Relaxed structures: Pnma Ni3B(010) on Cmcm SnSe(010)

4 cells of Ni3B(010) on 5 of SnSe(010), with [001] along [100]; the film is strained by +2.9% and −1.7% in the plane and −0.6% along its normal. The learned potential PET-MAD placed the film on the substrate, for up to three pairs of terminations. DFT then relaxed up to 6 Å on each side of the interface, with the rest of the substrate held and the rest of the film rigid, and the same atoms of each slab alone.

The interface (32 B, 96 Ni, 40 Se and 40 Sn atoms), relaxed in r2SCAN+rVV10:
208
Lattice="0 4.2553 0 -21.142 0 0 0 0 48" pbc="T T F"
Sn -20.221 4.089 6.815
Sn -15.993 4.089 6.815
Sn -11.764 4.089 6.815
Sn -7.536 4.089 6.815
Sn -3.308 4.089 6.815
Se -17.95 2.057 7.061
Se -13.722 2.057 7.061
Se -9.493 2.057 7.061
Se -5.265 2.057 7.061
Se -1.036 2.057 7.061
Se -20.069 4.179 9.516
Se -15.841 4.179 9.516
Se -11.612 4.179 9.516
Se -7.384 4.179 9.516
Se -3.156 4.179 9.516
Sn -18.123 1.94 9.764
Sn -13.894 1.94 9.764
Sn -9.666 1.94 9.764
Sn -5.438 1.94 9.764
Sn -1.209 1.94 9.764
Sn -20.085 2.128 12.752
Sn -15.857 2.128 12.752
Sn -11.628 2.128 12.752
Sn -7.4 2.128 12.752
Sn -3.171 2.128 12.752
Se -17.971 0 12.998
Se -13.742 0 12.998
Se -9.514 0 12.998
Se -5.286 0 12.998
Se -1.057 0 12.998
Se -20.085 2.128 15.458
Se -15.857 2.128 15.458
Se -11.628 2.128 15.458
Se -7.4 2.128 15.458
Se -3.171 2.128 15.458
Sn -17.971 0 15.704
Sn -13.742 0 15.704
Sn -9.514 0 15.704
Sn -5.286 0 15.704
Sn -1.057 0 15.704
Sn -20.085 0 18.621
Sn -15.857 0 18.621
Sn -11.628 0 18.621
Sn -7.4 0 18.621
Sn -3.171 0 18.621
Se -17.971 2.128 18.867
Se -13.742 2.128 18.867
Se -9.514 2.128 18.867
Se -5.286 2.128 18.867
Se -1.057 2.128 18.867
Se -20.085 0 21.326
Se -15.857 0 21.326
Se -11.628 0 21.326
Se -7.4 0 21.326
Se -3.171 0 21.326
Sn -17.971 2.128 21.573
Sn -13.742 2.128 21.573
Sn -9.514 2.128 21.573
Sn -5.286 2.128 21.573
Sn -1.057 2.128 21.573
Sn -15.82 2.844 24.104
Sn -11.666 2.702 24.337
Sn -7.514 2.681 24.364
Sn -19.911 2.728 24.468
Se -17.9 0.245 24.747
Se -13.677 0.225 24.68
Sn -3.126 2.562 24.664
Se -5.28 0.03 25.019
Se -9.578 0.117 25.041
Se -0.997 0.091 25.158
Se -15.669 2.401 26.852
Se -7.537 1.949 27.001
Se -19.665 2.22 27.247
Se -11.759 2.333 27.189
Se -3.339 1.851 27.391
Sn -5.694 0.118 27.749
Sn -13.794 0.681 27.718
Sn -0.96 0.26 27.878
Sn -17.547 0.643 27.904
Sn -9.544 0.235 27.971
Ni -21.027 2.286 29.088
Ni -10.427 2.279 29.106
Ni -4.974 2.299 29.079
Ni -18.44 2.962 29.14
Ni -13.01 3.024 29.147
Ni -7.731 3.035 29.06
Ni -15.707 2.195 29.19
Ni -2.468 2.99 29.19
Ni -5.846 0.039 30.319
Ni -13.807 0.968 30.339
Ni -8.491 1.001 30.341
Ni -11.119 0.013 30.389
Ni -0.613 0.009 30.404
Ni -19.101 0.982 30.398
Ni -3.214 1.002 30.438
B -11.949 1.835 30.428
B -17.244 1.866 30.45
B -6.607 1.875 30.362
B -14.592 3.384 30.418
Ni -16.495 4.236 30.361
B -1.368 1.871 30.459
B -19.9 3.417 30.458
B -9.257 3.366 30.454
B -3.985 3.428 30.466
Ni -7.66 3.063 31.545
Ni -20.933 2.19 31.589
Ni -15.647 2.173 31.589
Ni -10.357 2.172 31.574
Ni -5.08 2.207 31.57
Ni -13.01 3.049 31.583
Ni -18.314 3.058 31.6
Ni -2.429 3.077 31.628
Ni -9.569 0.046 32.4
Ni -20.185 0.07 32.418
Ni -14.89 0.055 32.392
Ni -4.335 0.075 32.413
Ni -17.538 0.934 32.413
Ni -12.252 0.925 32.4
Ni -6.945 0.927 32.388
Ni -1.672 0.947 32.43
B -15.966 1.274 33.623
B -10.672 1.272 33.609
B -5.398 1.288 33.627
B -0.104 1.294 33.637
Ni -19.381 2.104 33.633
Ni -14.097 2.096 33.618
Ni -8.798 2.101 33.6
Ni -3.532 2.105 33.631
Ni -16.734 3.148 33.617
Ni -11.446 3.142 33.614
Ni -6.167 3.146 33.621
Ni -0.882 3.155 33.635
B -18.605 3.964 33.627
B -13.322 3.96 33.618
B -8.024 3.969 33.624
B -2.755 3.971 33.633
Ni -20.175 0.072 34.843
Ni -14.889 0.072 34.843
Ni -9.604 0.072 34.843
Ni -4.318 0.072 34.843
Ni -17.534 0.924 34.843
Ni -12.249 0.924 34.843
Ni -6.963 0.924 34.843
Ni -1.678 0.924 34.843
Ni -20.927 2.194 35.648
Ni -15.641 2.194 35.648
Ni -10.356 2.194 35.648
Ni -5.07 2.194 35.648
Ni -18.288 3.047 35.649
Ni -13.003 3.047 35.649
Ni -7.717 3.047 35.649
Ni -2.432 3.047 35.649
Ni -19.074 1.017 36.854
Ni -13.789 1.017 36.854
Ni -8.503 1.017 36.854
Ni -3.218 1.017 36.854
B -17.212 1.832 36.863
B -11.927 1.832 36.863
B -6.642 1.832 36.863
B -1.356 1.832 36.863
B -19.857 3.413 36.865
B -14.572 3.413 36.865
B -9.286 3.413 36.865
B -4.001 3.413 36.865
Ni -16.436 4.224 36.852
Ni -11.15 4.224 36.852
Ni -5.865 4.224 36.852
Ni -0.579 4.224 36.852
Ni -20.929 2.193 38.086
Ni -15.644 2.193 38.086
Ni -10.358 2.193 38.086
Ni -5.073 2.193 38.086
Ni -18.286 3.048 38.086
Ni -13.001 3.048 38.086
Ni -7.715 3.048 38.086
Ni -2.43 3.048 38.086
Ni -20.178 0.063 38.849
Ni -14.893 0.063 38.849
Ni -9.607 0.063 38.849
Ni -4.322 0.063 38.849
Ni -17.536 0.922 38.851
Ni -12.25 0.922 38.851
Ni -6.965 0.922 38.851
Ni -1.679 0.922 38.851
B -15.961 1.264 40.082
B -10.675 1.264 40.082
B -5.39 1.264 40.082
B -0.104 1.264 40.082
Ni -19.391 2.13 40.13
Ni -14.106 2.13 40.13
Ni -8.82 2.13 40.13
Ni -3.535 2.13 40.13
Ni -16.745 3.109 40.13
Ni -11.46 3.109 40.13
Ni -6.175 3.109 40.13
Ni -0.889 3.109 40.13
B -18.601 3.971 40.079
B -13.316 3.971 40.079
B -8.03 3.971 40.079
B -2.745 3.971 40.079
Ni -20.174 0.073 41.221
Ni -14.888 0.073 41.221
Ni -9.603 0.073 41.221
Ni -4.317 0.073 41.221
Ni -17.538 0.913 41.221
Ni -12.253 0.913 41.221
Ni -6.967 0.913 41.221
Ni -1.682 0.913 41.221

The strained slab of Pnma Ni3B(010) alone (32 B and 96 Ni atoms), relaxed in r2SCAN+rVV10:
128
Lattice="0 4.2553 0 -21.142 0 0 0 0 25.6" pbc="T T F"
Ni -20.939 2.192 6.798
Ni -15.656 2.191 6.798
Ni -10.37 2.191 6.799
Ni -5.082 2.191 6.799
Ni -18.295 3.039 6.799
Ni -13.008 3.038 6.799
Ni -7.725 3.039 6.798
Ni -2.441 3.039 6.798
Ni -19.084 0.977 7.914
Ni -13.8 0.977 7.914
Ni -8.513 0.977 7.914
Ni -3.227 0.977 7.914
B -17.227 1.838 7.939
B -11.942 1.837 7.941
B -6.656 1.839 7.937
B -1.37 1.839 7.937
B -19.869 3.39 7.938
B -14.584 3.389 7.936
B -9.298 3.39 7.938
B -4.013 3.391 7.939
Ni -16.44 4.253 7.914
Ni -11.155 4.252 7.915
Ni -5.87 4.252 7.914
Ni -0.584 4.253 7.914
Ni -20.933 2.189 9.179
Ni -15.648 2.19 9.179
Ni -10.361 2.189 9.179
Ni -5.077 2.189 9.179
Ni -18.29 3.041 9.179
Ni -13.005 3.041 9.179
Ni -7.719 3.04 9.179
Ni -2.433 3.04 9.179
Ni -20.173 0.059 9.954
Ni -14.889 0.06 9.954
Ni -9.602 0.059 9.954
Ni -4.316 0.059 9.954
Ni -17.53 0.915 9.954
Ni -12.245 0.916 9.954
Ni -6.96 0.915 9.954
Ni -1.674 0.915 9.954
B -15.963 1.273 11.181
B -10.677 1.272 11.181
B -5.392 1.272 11.18
B -0.106 1.272 11.18
Ni -19.381 2.092 11.183
Ni -14.095 2.093 11.183
Ni -8.81 2.092 11.183
Ni -3.525 2.092 11.183
Ni -16.738 3.138 11.185
Ni -11.453 3.139 11.185
Ni -6.167 3.138 11.185
Ni -0.881 3.138 11.185
B -18.605 3.957 11.18
B -13.32 3.957 11.18
B -8.034 3.957 11.181
B -2.749 3.957 11.181
Ni -20.176 0.062 12.398
Ni -14.89 0.062 12.398
Ni -9.605 0.062 12.398
Ni -4.319 0.062 12.398
Ni -17.535 0.915 12.399
Ni -12.249 0.915 12.399
Ni -6.964 0.915 12.399
Ni -1.679 0.915 12.399
Ni -20.927 2.184 13.203
Ni -15.642 2.184 13.203
Ni -10.357 2.184 13.203
Ni -5.071 2.184 13.203
Ni -18.289 3.037 13.204
Ni -13.004 3.037 13.204
Ni -7.718 3.037 13.204
Ni -2.433 3.037 13.204
Ni -19.075 1.007 14.409
Ni -13.789 1.007 14.409
Ni -8.504 1.007 14.409
Ni -3.218 1.007 14.409
B -17.213 1.823 14.419
B -11.928 1.823 14.419
B -6.642 1.823 14.419
B -1.357 1.823 14.419
B -19.858 3.403 14.42
B -14.572 3.403 14.42
B -9.287 3.403 14.42
B -4.002 3.403 14.42
Ni -16.436 4.214 14.407
Ni -11.151 4.214 14.407
Ni -5.865 4.214 14.407
Ni -0.58 4.214 14.407
Ni -20.93 2.183 15.641
Ni -15.645 2.183 15.641
Ni -10.359 2.183 15.641
Ni -5.074 2.183 15.641
Ni -18.287 3.038 15.641
Ni -13.001 3.038 15.641
Ni -7.716 3.038 15.641
Ni -2.43 3.038 15.641
Ni -20.179 0.053 16.404
Ni -14.894 0.053 16.404
Ni -9.608 0.053 16.404
Ni -4.323 0.053 16.404
Ni -17.537 0.912 16.406
Ni -12.251 0.912 16.406
Ni -6.966 0.912 16.406
Ni -1.68 0.912 16.406
B -15.961 1.254 17.637
B -10.676 1.254 17.637
B -5.39 1.254 17.637
B -0.105 1.254 17.637
B -18.602 3.961 17.634
B -13.317 3.961 17.634
B -8.031 3.961 17.634
B -2.746 3.961 17.634
Ni -19.392 2.12 17.685
Ni -14.107 2.12 17.685
Ni -8.821 2.12 17.685
Ni -3.536 2.12 17.685
Ni -16.746 3.1 17.686
Ni -11.461 3.1 17.686
Ni -6.175 3.1 17.686
Ni -0.89 3.1 17.686
Ni -20.175 0.063 18.776
Ni -14.889 0.063 18.776
Ni -9.604 0.063 18.776
Ni -4.318 0.063 18.776
Ni -17.539 0.903 18.776
Ni -12.253 0.903 18.776
Ni -6.968 0.903 18.776
Ni -1.682 0.903 18.776

The interface (32 B, 96 Ni, 40 Se and 40 Sn atoms), relaxed in r2SCAN+rVV10:
208
Lattice="0 4.2553 0 -21.142 0 0 0 0 48" pbc="T T F"
Sn -20.221 4.089 6.989
Sn -15.993 4.089 6.989
Sn -11.764 4.089 6.989
Sn -7.536 4.089 6.989
Sn -3.308 4.089 6.989
Se -17.95 2.057 7.235
Se -13.722 2.057 7.235
Se -9.493 2.057 7.235
Se -5.265 2.057 7.235
Se -1.036 2.057 7.235
Se -20.069 4.179 9.689
Se -15.841 4.179 9.689
Se -11.612 4.179 9.689
Se -7.384 4.179 9.689
Se -3.156 4.179 9.689
Sn -18.123 1.94 9.937
Sn -13.894 1.94 9.937
Sn -9.666 1.94 9.937
Sn -5.438 1.94 9.937
Sn -1.209 1.94 9.937
Sn -20.085 2.128 12.925
Sn -15.857 2.128 12.925
Sn -11.628 2.128 12.925
Sn -7.4 2.128 12.925
Sn -3.171 2.128 12.925
Se -17.971 0 13.171
Se -13.742 0 13.171
Se -9.514 0 13.171
Se -5.286 0 13.171
Se -1.057 0 13.171
Se -20.085 2.128 15.631
Se -15.857 2.128 15.631
Se -11.628 2.128 15.631
Se -7.4 2.128 15.631
Se -3.171 2.128 15.631
Sn -17.971 0 15.877
Sn -13.742 0 15.877
Sn -9.514 0 15.877
Sn -5.286 0 15.877
Sn -1.057 0 15.877
Sn -20.085 0 18.794
Sn -15.857 0 18.794
Sn -11.628 0 18.794
Sn -7.4 0 18.794
Sn -3.171 0 18.794
Se -17.971 2.128 19.04
Se -13.742 2.128 19.04
Se -9.514 2.128 19.04
Se -5.286 2.128 19.04
Se -1.057 2.128 19.04
Se -20.085 0 21.5
Se -15.857 0 21.5
Se -11.628 0 21.5
Se -7.4 0 21.5
Se -3.171 0 21.5
Sn -17.971 2.128 21.746
Sn -13.742 2.128 21.746
Sn -9.514 2.128 21.746
Sn -5.286 2.128 21.746
Sn -1.057 2.128 21.746
Sn -20.136 2.755 24.365
Sn -7.327 2.605 24.487
Sn -3.02 2.666 24.526
Sn -15.892 2.677 24.63
Se -17.967 0.228 24.833
Sn -11.594 2.583 24.878
Se -5.188 0.085 24.97
Se -1.041 0.246 25.125
Se -9.459 0.013 25.268
Se -13.764 0.107 25.378
Se -7.188 1.85 27.119
Se -19.983 2.513 27.087
Se -16.259 2.216 27.393
Se -3.161 2.322 27.375
Se -11.457 1.836 27.552
Sn -18.291 0.438 27.671
Sn -5.244 0.029 27.761
Sn -13.954 0.004 28.044
Sn -1.005 0.549 28.008
Sn -9.056 4.182 28.007
Ni -14.893 2.101 29.21
Ni -9.845 2.066 29.218
Ni -7.087 2.916 29.165
Ni -20.381 1.926 29.3
Ni -4.433 1.97 29.294
Ni -1.84 2.772 29.254
Ni -17.546 2.883 29.295
Ni -12.372 2.856 29.354
Ni -7.85 0.806 30.148
Ni -15.69 4.205 30.147
Ni -2.56 0.674 30.193
Ni -18.403 0.775 30.158
Ni -13.084 0.785 30.244
Ni -21.068 4.035 30.195
Ni -5.186 4.086 30.22
Ni -10.486 4.175 30.188
B -19.984 1.075 31.328
B -4.136 1.097 31.349
Ni -16.522 1.943 31.327
Ni -5.987 1.939 31.293
Ni -0.702 1.895 31.322
Ni -19.153 2.919 31.273
Ni -13.902 2.96 31.339
Ni -8.625 2.957 31.268
B -17.303 3.791 31.28
B -6.786 3.787 31.323
B -14.674 1.113 31.397
B -9.393 1.115 31.364
Ni -11.238 1.946 31.377
Ni -3.332 2.918 31.35
B -1.485 3.744 31.393
B -12.042 3.775 31.385
Ni -18.39 0.704 32.56
Ni -13.108 0.738 32.62
Ni -7.829 0.719 32.577
Ni -2.564 0.717 32.596
Ni -21.032 4.137 32.592
Ni -15.781 4.15 32.577
Ni -10.463 4.156 32.593
Ni -5.208 4.152 32.595
Ni -20.256 2.011 33.359
Ni -14.994 2.02 33.375
Ni -9.682 2.028 33.372
Ni -4.429 2.017 33.373
Ni -17.64 2.842 33.365
Ni -1.77 2.848 33.375
Ni -12.347 2.87 33.383
Ni -7.073 2.851 33.362
Ni -16.844 0.83 34.597
Ni -11.558 0.83 34.597
Ni -6.273 0.83 34.597
Ni -0.987 0.83 34.597
B -18.705 1.642 34.597
B -13.419 1.642 34.597
B -8.134 1.642 34.597
B -2.848 1.642 34.597
B -16.068 3.221 34.597
B -10.782 3.221 34.597
B -5.497 3.221 34.597
B -0.211 3.221 34.597
Ni -19.489 4.045 34.597
Ni -14.204 4.045 34.597
Ni -8.918 4.045 34.597
Ni -3.633 4.045 34.597
Ni -20.275 2.006 35.819
Ni -14.99 2.006 35.819
Ni -9.704 2.006 35.819
Ni -4.419 2.006 35.819
Ni -17.634 2.859 35.82
Ni -12.349 2.859 35.82
Ni -7.064 2.859 35.82
Ni -1.778 2.859 35.82
Ni -18.388 0.726 36.626
Ni -13.103 0.726 36.626
Ni -7.817 0.726 36.626
Ni -2.532 0.726 36.626
Ni -21.027 4.128 36.625
Ni -15.742 4.128 36.625
Ni -10.456 4.128 36.625
Ni -5.17 4.128 36.625
B -19.96 1.1 37.829
B -14.675 1.1 37.829
B -9.389 1.1 37.829
B -4.104 1.1 37.829
B -17.315 3.759 37.83
B -12.03 3.759 37.83
B -6.744 3.759 37.83
B -1.459 3.759 37.83
Ni -16.531 1.913 37.861
Ni -11.246 1.913 37.861
Ni -5.96 1.913 37.861
Ni -0.675 1.913 37.861
Ni -19.169 2.942 37.863
Ni -13.884 2.942 37.863
Ni -8.598 2.942 37.863
Ni -3.313 2.942 37.863
Ni -18.394 0.747 39.033
Ni -13.108 0.747 39.033
Ni -7.823 0.747 39.033
Ni -2.537 0.747 39.033
Ni -21.035 4.109 39.033
Ni -15.75 4.109 39.033
Ni -10.464 4.109 39.033
Ni -5.179 4.109 39.033
Ni -20.309 1.964 39.983
Ni -15.023 1.964 39.983
Ni -9.738 1.964 39.983
Ni -4.452 1.964 39.983
Ni -17.665 2.892 39.983
Ni -12.379 2.892 39.983
Ni -7.094 2.892 39.983
Ni -1.808 2.892 39.983
B -18.688 1.547 40.909
B -13.402 1.547 40.909
B -8.117 1.547 40.909
B -2.831 1.547 40.909
B -16.043 3.31 40.909
B -10.758 3.31 40.909
B -5.472 3.31 40.909
B -0.187 3.31 40.909
Ni -16.875 0.822 41.049
Ni -11.589 0.822 41.049
Ni -6.304 0.822 41.049
Ni -1.018 0.822 41.049
Ni -19.516 4.033 41.047
Ni -14.23 4.033 41.047
Ni -8.945 4.033 41.047
Ni -3.659 4.033 41.047

The strained slab of Pnma Ni3B(010) alone (32 B and 96 Ni atoms), relaxed in r2SCAN+rVV10:
128
Lattice="0 4.2553 0 -21.142 0 0 0 0 25.6" pbc="T T F"
Ni -20.282 2.069 7.006
Ni -14.996 2.067 7.006
Ni -9.71 2.07 7.006
Ni -4.425 2.067 7.006
Ni -17.639 2.796 7.006
Ni -12.352 2.795 7.006
Ni -7.069 2.794 7.006
Ni -1.781 2.795 7.006
Ni -18.419 0.687 7.61
Ni -13.133 0.687 7.61
Ni -7.849 0.685 7.61
Ni -2.562 0.687 7.61
Ni -21.062 4.178 7.61
Ni -15.775 4.176 7.611
Ni -10.491 4.179 7.61
Ni -5.206 4.176 7.61
B -19.968 1.083 8.841
B -14.682 1.082 8.841
B -9.397 1.083 8.841
B -4.112 1.082 8.841
B -17.325 3.78 8.841
B -12.04 3.78 8.841
B -6.754 3.78 8.841
B -1.469 3.78 8.841
Ni -16.559 1.893 8.897
Ni -11.273 1.894 8.898
Ni -5.988 1.893 8.897
Ni -0.702 1.894 8.897
Ni -19.202 2.97 8.896
Ni -13.916 2.969 8.896
Ni -8.631 2.97 8.897
Ni -3.345 2.97 8.896
Ni -18.409 0.735 10.09
Ni -13.123 0.735 10.09
Ni -7.838 0.736 10.09
Ni -2.552 0.736 10.09
Ni -21.052 4.127 10.091
Ni -15.767 4.127 10.091
Ni -10.481 4.127 10.09
Ni -5.195 4.127 10.09
Ni -20.29 2.001 10.893
Ni -15.004 2.001 10.893
Ni -9.719 2.001 10.894
Ni -4.433 2.001 10.893
Ni -17.65 2.862 10.893
Ni -12.365 2.862 10.893
Ni -7.079 2.862 10.893
Ni -1.794 2.862 10.893
Ni -16.856 0.825 12.11
Ni -11.57 0.825 12.11
Ni -6.285 0.825 12.11
Ni -0.999 0.825 12.11
B -18.717 1.638 12.11
B -13.431 1.638 12.11
B -8.146 1.638 12.11
B -2.86 1.638 12.11
B -16.08 3.217 12.109
B -10.795 3.217 12.109
B -5.509 3.217 12.109
B -0.224 3.217 12.109
Ni -19.502 4.04 12.11
Ni -14.216 4.04 12.11
Ni -8.931 4.04 12.11
Ni -3.645 4.04 12.11
Ni -20.287 2.002 13.332
Ni -15.002 2.002 13.332
Ni -9.716 2.002 13.332
Ni -4.431 2.002 13.332
Ni -17.647 2.854 13.333
Ni -12.361 2.854 13.333
Ni -7.076 2.854 13.333
Ni -1.79 2.854 13.333
Ni -18.401 0.721 14.139
Ni -13.115 0.721 14.139
Ni -7.83 0.721 14.139
Ni -2.544 0.721 14.139
Ni -21.039 4.124 14.137
Ni -15.754 4.124 14.137
Ni -10.468 4.124 14.137
Ni -5.183 4.124 14.137
B -19.973 1.096 15.342
B -14.687 1.096 15.342
B -9.402 1.096 15.342
B -4.116 1.096 15.342
B -17.327 3.755 15.342
B -12.042 3.755 15.342
B -6.756 3.755 15.342
B -1.471 3.755 15.342
Ni -16.544 1.909 15.374
Ni -11.258 1.909 15.374
Ni -5.973 1.909 15.374
Ni -0.687 1.909 15.374
Ni -19.182 2.938 15.376
Ni -13.896 2.938 15.376
Ni -8.611 2.938 15.376
Ni -3.325 2.938 15.376
Ni -18.406 0.743 16.545
Ni -13.121 0.743 16.545
Ni -7.835 0.743 16.545
Ni -2.55 0.743 16.545
Ni -21.048 4.105 16.546
Ni -15.762 4.105 16.546
Ni -10.477 4.105 16.546
Ni -5.191 4.105 16.546
Ni -20.321 1.959 17.496
Ni -15.036 1.959 17.496
Ni -9.75 1.959 17.496
Ni -4.465 1.959 17.496
Ni -17.677 2.888 17.495
Ni -12.392 2.888 17.495
Ni -7.106 2.888 17.495
Ni -1.821 2.888 17.495
B -18.7 1.543 18.421
B -13.414 1.543 18.421
B -8.129 1.543 18.421
B -2.843 1.543 18.421
B -16.056 3.306 18.421
B -10.77 3.306 18.421
B -5.485 3.306 18.421
B -0.199 3.306 18.421
Ni -16.887 0.817 18.562
Ni -11.602 0.817 18.562
Ni -6.316 0.817 18.562
Ni -1.031 0.817 18.562
Ni -19.528 4.028 18.56
Ni -14.242 4.028 18.56
Ni -8.957 4.028 18.56
Ni -3.671 4.028 18.56

The interface (32 B, 96 Ni, 40 Se and 40 Sn atoms), relaxed in r2SCAN+rVV10:
208
Lattice="0 4.2553 0 -21.142 0 0 0 0 48" pbc="T T F"
Sn -20.221 4.089 6.778
Sn -15.993 4.089 6.778
Sn -11.764 4.089 6.778
Sn -7.536 4.089 6.778
Sn -3.308 4.089 6.778
Se -17.95 2.057 7.024
Se -13.722 2.057 7.024
Se -9.493 2.057 7.024
Se -5.265 2.057 7.024
Se -1.036 2.057 7.024
Se -20.069 4.179 9.479
Se -15.841 4.179 9.479
Se -11.612 4.179 9.479
Se -7.384 4.179 9.479
Se -3.156 4.179 9.479
Sn -18.123 1.94 9.727
Sn -13.894 1.94 9.727
Sn -9.666 1.94 9.727
Sn -5.438 1.94 9.727
Sn -1.209 1.94 9.727
Sn -20.085 2.128 12.715
Sn -15.857 2.128 12.715
Sn -11.628 2.128 12.715
Sn -7.4 2.128 12.715
Sn -3.171 2.128 12.715
Se -17.971 0 12.961
Se -13.742 0 12.961
Se -9.514 0 12.961
Se -5.286 0 12.961
Se -1.057 0 12.961
Se -20.085 2.128 15.421
Se -15.857 2.128 15.421
Se -11.628 2.128 15.421
Se -7.4 2.128 15.421
Se -3.171 2.128 15.421
Sn -17.971 0 15.667
Sn -13.742 0 15.667
Sn -9.514 0 15.667
Sn -5.286 0 15.667
Sn -1.057 0 15.667
Sn -20.085 0 18.584
Sn -15.857 0 18.584
Sn -11.628 0 18.584
Sn -7.4 0 18.584
Sn -3.171 0 18.584
Se -17.971 2.128 18.83
Se -13.742 2.128 18.83
Se -9.514 2.128 18.83
Se -5.286 2.128 18.83
Se -1.057 2.128 18.83
Se -20.085 0 21.29
Se -15.857 0 21.29
Se -11.628 0 21.29
Se -7.4 0 21.29
Se -3.171 0 21.29
Sn -17.971 2.128 21.536
Sn -13.742 2.128 21.536
Sn -9.514 2.128 21.536
Sn -5.286 2.128 21.536
Sn -1.057 2.128 21.536
Sn -11.57 1.387 24.342
Sn -7.355 1.451 24.404
Sn -19.905 1.632 24.416
Sn -3.195 1.586 24.364
Sn -15.605 1.427 24.506
Se -13.624 3.867 24.628
Se -9.392 3.886 24.57
Se -5.212 3.992 24.725
Se -0.963 4.085 24.684
Se -17.847 4.034 24.769
Se -11.413 1.744 27.127
Se -3.021 1.944 27.19
Se -20.048 2.049 27.228
Se -7.452 1.653 27.427
Sn -9.516 3.774 27.427
Sn -1.006 3.891 27.39
Se -15.686 1.756 27.457
Sn -17.791 3.613 27.541
Sn -5.306 3.492 27.63
Sn -13.456 3.894 27.848
Ni -16.83 0.789 29.467
Ni -11.523 0.831 29.469
Ni -6.268 0.832 29.544
Ni -19.542 1.786 29.584
Ni -14.317 1.893 29.583
Ni -3.57 1.894 29.564
Ni -1.03 0.671 29.735
Ni -8.894 1.945 29.661
B -9.685 0.07 29.834
B -20.34 0.037 29.942
B -4.425 0.165 29.889
B -17.725 2.47 29.926
B -12.427 2.494 29.899
B -15.065 0.056 29.969
B -7.077 2.624 29.969
B -1.774 2.591 29.951
Ni -5.428 3.039 30.808
Ni -10.802 3.056 30.788
Ni -18.673 3.88 30.794
Ni -13.375 3.931 30.782
Ni -0.155 2.914 30.884
Ni -16.132 3.01 30.875
Ni -2.883 3.88 30.883
Ni -8.101 3.977 30.861
Ni -15.312 0.888 31.739
Ni -10.043 0.929 31.68
Ni -4.735 0.936 31.725
Ni -17.974 1.721 31.744
Ni -12.655 1.762 31.722
Ni -20.568 0.835 31.772
Ni -2.104 1.744 31.751
Ni -7.342 1.807 31.756
B -8.469 0.561 32.924
Ni -19.795 2.903 32.947
Ni -14.513 2.931 32.911
Ni -3.954 2.937 32.946
Ni -9.243 2.952 32.907
Ni -17.172 3.962 32.945
Ni -11.877 3.971 32.911
Ni -6.583 3.992 32.925
Ni -1.311 3.955 32.936
B -19.031 0.507 32.996
B -13.745 0.535 32.952
B -3.184 0.532 32.964
B -16.397 2.111 32.955
B -11.105 2.121 32.952
B -5.813 2.131 32.991
B -0.53 2.092 32.96
Ni -10.03 0.899 34.144
Ni -20.612 0.89 34.187
Ni -15.316 0.902 34.166
Ni -4.749 0.896 34.172
Ni -17.956 1.745 34.177
Ni -12.676 1.745 34.164
Ni -7.403 1.746 34.175
Ni -2.105 1.742 34.176
Ni -16.08 3.022 34.967
Ni -10.795 3.022 34.967
Ni -5.509 3.022 34.967
Ni -0.224 3.022 34.967
Ni -18.727 3.875 34.969
Ni -13.442 3.875 34.969
Ni -8.156 3.875 34.969
Ni -2.871 3.875 34.969
Ni -16.875 0.795 36.191
Ni -11.589 0.795 36.191
Ni -6.304 0.795 36.191
Ni -1.018 0.795 36.191
Ni -19.511 1.836 36.19
Ni -14.225 1.836 36.19
Ni -8.94 1.836 36.19
Ni -3.654 1.836 36.19
B -17.647 2.66 36.191
B -12.362 2.66 36.191
B -7.076 2.66 36.191
B -1.791 2.66 36.191
B -20.298 4.239 36.191
B -15.013 4.239 36.191
B -9.727 4.239 36.191
B -4.442 4.239 36.191
Ni -16.077 3.01 37.405
Ni -10.791 3.01 37.405
Ni -5.506 3.01 37.405
Ni -0.22 3.01 37.405
Ni -18.722 3.879 37.404
Ni -13.437 3.879 37.404
Ni -8.151 3.879 37.404
Ni -2.866 3.879 37.404
Ni -20.617 0.881 38.198
Ni -15.331 0.881 38.198
Ni -10.046 0.881 38.198
Ni -4.76 0.881 38.198
Ni -17.973 1.753 38.198
Ni -12.687 1.753 38.198
Ni -7.402 1.753 38.198
Ni -2.116 1.753 38.198
B -19.056 0.54 39.439
B -13.77 0.54 39.439
B -8.485 0.54 39.439
B -3.199 0.54 39.439
B -16.411 2.098 39.437
B -11.126 2.098 39.437
B -5.84 2.098 39.437
B -0.555 2.098 39.437
Ni -19.817 2.902 39.392
Ni -14.532 2.902 39.392
Ni -9.246 2.902 39.392
Ni -3.961 2.902 39.392
Ni -17.178 3.988 39.392
Ni -11.893 3.988 39.392
Ni -6.607 3.988 39.392
Ni -1.322 3.988 39.392
Ni -20.606 0.932 40.676
Ni -15.321 0.932 40.676
Ni -10.035 0.932 40.676
Ni -4.75 0.932 40.676
Ni -17.962 1.71 40.675
Ni -12.677 1.71 40.675
Ni -7.391 1.71 40.675
Ni -2.106 1.71 40.675
Ni -16.091 3.073 41.261
Ni -10.805 3.073 41.261
Ni -5.52 3.073 41.261
Ni -0.234 3.073 41.261
Ni -18.735 3.823 41.263
Ni -13.45 3.823 41.263
Ni -8.164 3.823 41.263
Ni -2.878 3.823 41.263
